Relaxed crystal structures

Ti2InO (P-3m1), relaxed in r2SCAN:
{"group": "P-3m1", "cell": {"a": 3.011, "c": 14.947}, "sites": [["Ti", "2d", "1/3", "2/3", 0.0749], ["Ti", "2d", "2/3", "1/3", 0.2435], ["In", "2d", "1/3", "2/3", 0.4011], ["O", "2c", 0, 0, 0.1582]]}

Ti2InO (C2/m), no spin, relaxed in r2SCAN:
{"group": "C2/m", "cell": {"a": 5.259, "b": 3.028, "c": 14.784, "beta": 96.52}, "sites": [["Ti", "4i", 0.0902, 0, 0.2562], ["Ti", "4i", 0.1907, 0, 0.5772], ["In", "4i", 0.2936, 0, 0.9052], ["O", "4i", 0.4498, 0, 0.3402]]}

Ti2HgO (P-3m1), relaxed in r2SCAN:
{"group": "P-3m1", "cell": {"a": 3.044, "c": 14.213}, "sites": [["Ti", "2d", "1/3", "2/3", 0.0807], ["Ti", "2d", "2/3", "1/3", 0.2475], ["Hg", "2d", "1/3", "2/3", 0.4094], ["O", "2c", 0, 0, 0.1647]]}

Ti2HgO (R-3m), relaxed in r2SCAN:
{"group": "R-3m", "cell": {"a": 2.994, "c": 43.787}, "sites": [["Ti", "6c", 0, 0, 0.3586], ["Ti", "6c", 0, 0, 0.2497], ["Hg", "6c", 0, 0, 0.1367], ["O", "6c", 0, 0, 0.0543]]}

Ti2BiO (Cmcm), relaxed in r2SCAN:
{"group": "Cmcm", "cell": {"a": 3.047, "b": 22.485, "c": 4.161}, "sites": [["Ti", "4c", 0, 0.1513, 0.25], ["Ti", "4c", 0, 0.2857, 0.25], ["Bi", "4c", 0, 0.4212, 0.25], ["O", "4c", 0, 0.7166, 0.25]]}

Ti2PbO (Cmcm), relaxed in r2SCAN:
{"group": "Cmcm", "cell": {"a": 2.966, "b": 22.155, "c": 4.161}, "sites": [["Ti", "4c", 0, 0.1478, 0.25], ["Ti", "4c", 0, 0.2895, 0.25], ["Pb", "4c", 0, 0.4265, 0.25], ["O", "4c", 0, 0.717, 0.25]]}

Ti2BiO (Cmcm), relaxed in r2SCAN:
{"group": "Cmcm", "cell": {"a": 3.93, "b": 19.03, "c": 4.16}, "sites": [["Ti", "4c", 0, 0.9392, 0.25], ["Ti", "4c", 0, 0.5649, 0.25], ["Bi", "4c", 0, 0.326, 0.25], ["O", "4c", 0, 0.0502, 0.25]]}

Ti2PbO (Cmcm), relaxed in r2SCAN:
{"group": "Cmcm", "cell": {"a": 4.234, "b": 16.199, "c": 3.973}, "sites": [["Ti", "4c", 0, 0.9425, 0.25], ["Ti", "4c", 0, 0.5636, 0.25], ["Pb", "4c", 0, 0.2866, 0.25], ["O", "4c", 0, 0.0713, 0.25]]}

Ti2RuBi (P4/nmm), relaxed in r2SCAN:
{"group": "P4/nmm", "origin": 2, "cell": {"a": 4.361, "c": 9.366}, "sites": [["Ti", "4f", 0.75, 0.25, 0.1584], ["Ru", "2c", 0.25, 0.25, -0.0011], ["Bi", "2c", 0.25, 0.25, 0.3572]]}

Ti2WPb (P4/nmm), relaxed in PBEsol:
{"group": "P4/nmm", "origin": 2, "cell": {"a": 3.208, "c": 14.961}, "sites": [["Ti", "2c", 0.25, 0.25, 0.0599], ["Ti", "2c", 0.25, 0.25, 0.2527], ["W", "2c", 0.25, 0.25, 0.8422], ["Pb", "2c", 0.25, 0.25, 0.6028]]}

Ti2IrIn (P4/nmm), relaxed in PBEsol:
{"group": "P4/nmm", "origin": 2, "cell": {"a": 3.004, "c": 14.964}, "sites": [["Ti", "2c", 0.25, 0.25, 0.0573], ["Ti", "2c", 0.25, 0.25, 0.2733], ["Ir", "2c", 0.25, 0.25, 0.8365], ["In", "2c", 0.25, 0.25, 0.5888]]}

Ti2IrIn (I4/mmm), relaxed in r2SCAN:
{"group": "I4/mmm", "cell": {"a": 3.005, "c": 31.159}, "sites": [["Ti", "4e", 0, 0, 0.2783], ["Ti", "4e", 0, 0, 0.3837], ["Ir", "4e", 0, 0, 0.17], ["In", "4e", 0, 0, 0.0466]]}

Ti2IrTl (I4/mmm), relaxed in r2SCAN:
{"group": "I4/mmm", "cell": {"a": 3.026, "c": 31.41}, "sites": [["Ti", "4e", 0, 0, 0.2778], ["Ti", "4e", 0, 0, 0.3818], ["Ir", "4e", 0, 0, 0.1712], ["Tl", "4e", 0, 0, 0.0471]]}

LiTi2Ir (P4/nmm), relaxed in PBEsol:
{"group": "P4/nmm", "origin": 2, "cell": {"a": 2.958, "c": 14.809}, "sites": [["Ti", "2c", 0.25, 0.25, 0.0588], ["Ti", "2c", 0.25, 0.25, 0.2804], ["Ir", "2c", 0.25, 0.25, 0.8306], ["Li", "2c", 0.25, 0.25, 0.5689]]}

Ti2IrSn (I4/mmm), relaxed in PBEsol:
{"group": "I4/mmm", "cell": {"a": 3.042, "c": 29.682}, "sites": [["Ti", "4e", 0, 0, 0.2781], ["Ti", "4e", 0, 0, 0.3853], ["Ir", "4e", 0, 0, 0.169], ["Sn", "4e", 0, 0, 0.0483]]}

Ti2BiO (Cmmm), relaxed in r2SCAN:
{"group": "Cmmm", "cell": {"a": 4.138, "b": 19.48, "c": 3.989}, "sites": [["Ti", "4j", 0, 0.1904, 0.5], ["Ti", "4i", 0, 0.3114, 0], ["Bi", "4i", 0, 0.0842, 0], ["O", "4j", 0, 0.2986, 0.5]]}

Ti2BiO (Cmmm), relaxed in r2SCAN:
{"group": "Cmmm", "cell": {"a": 4.032, "b": 19.198, "c": 4.116}, "sites": [["Ti", "4j", 0, 0.1891, 0.5], ["Ti", "4i", 0, 0.3087, 0], ["Bi", "4i", 0, 0.0836, 0], ["O", "4j", 0, 0.2995, 0.5]]}

Ti2BiO (I4/mmm), relaxed in r2SCAN:
{"group": "I4/mmm", "cell": {"a": 4.177, "c": 37.152}, "sites": [["Ti", "2a", 0, 0, 0], ["Ti", "2b", 0, 0, 0.5], ["Ti", "8g", 0, 0.5, 0.0574], ["Ti", "4d", 0, 0.5, 0.25], ["Bi", "4e", 0, 0, 0.1114], ["Bi", "4e", 0, 0, 0.1973], ["O", "4c", 0, 0.5, 0], ["O", "4e", 0, 0, 0.443]]}

Ti2BiO (Immm), relaxed in r2SCAN:
{"group": "Immm", "cell": {"a": 3.05, "b": 23.213, "c": 4.16}, "sites": [["Ti", "4g", 0, 0.3456, 0], ["Ti", "4g", 0, 0.216, 0], ["Bi", "4g", 0, 0.0844, 0], ["O", "4h", 0, 0.2174, 0.5]]}
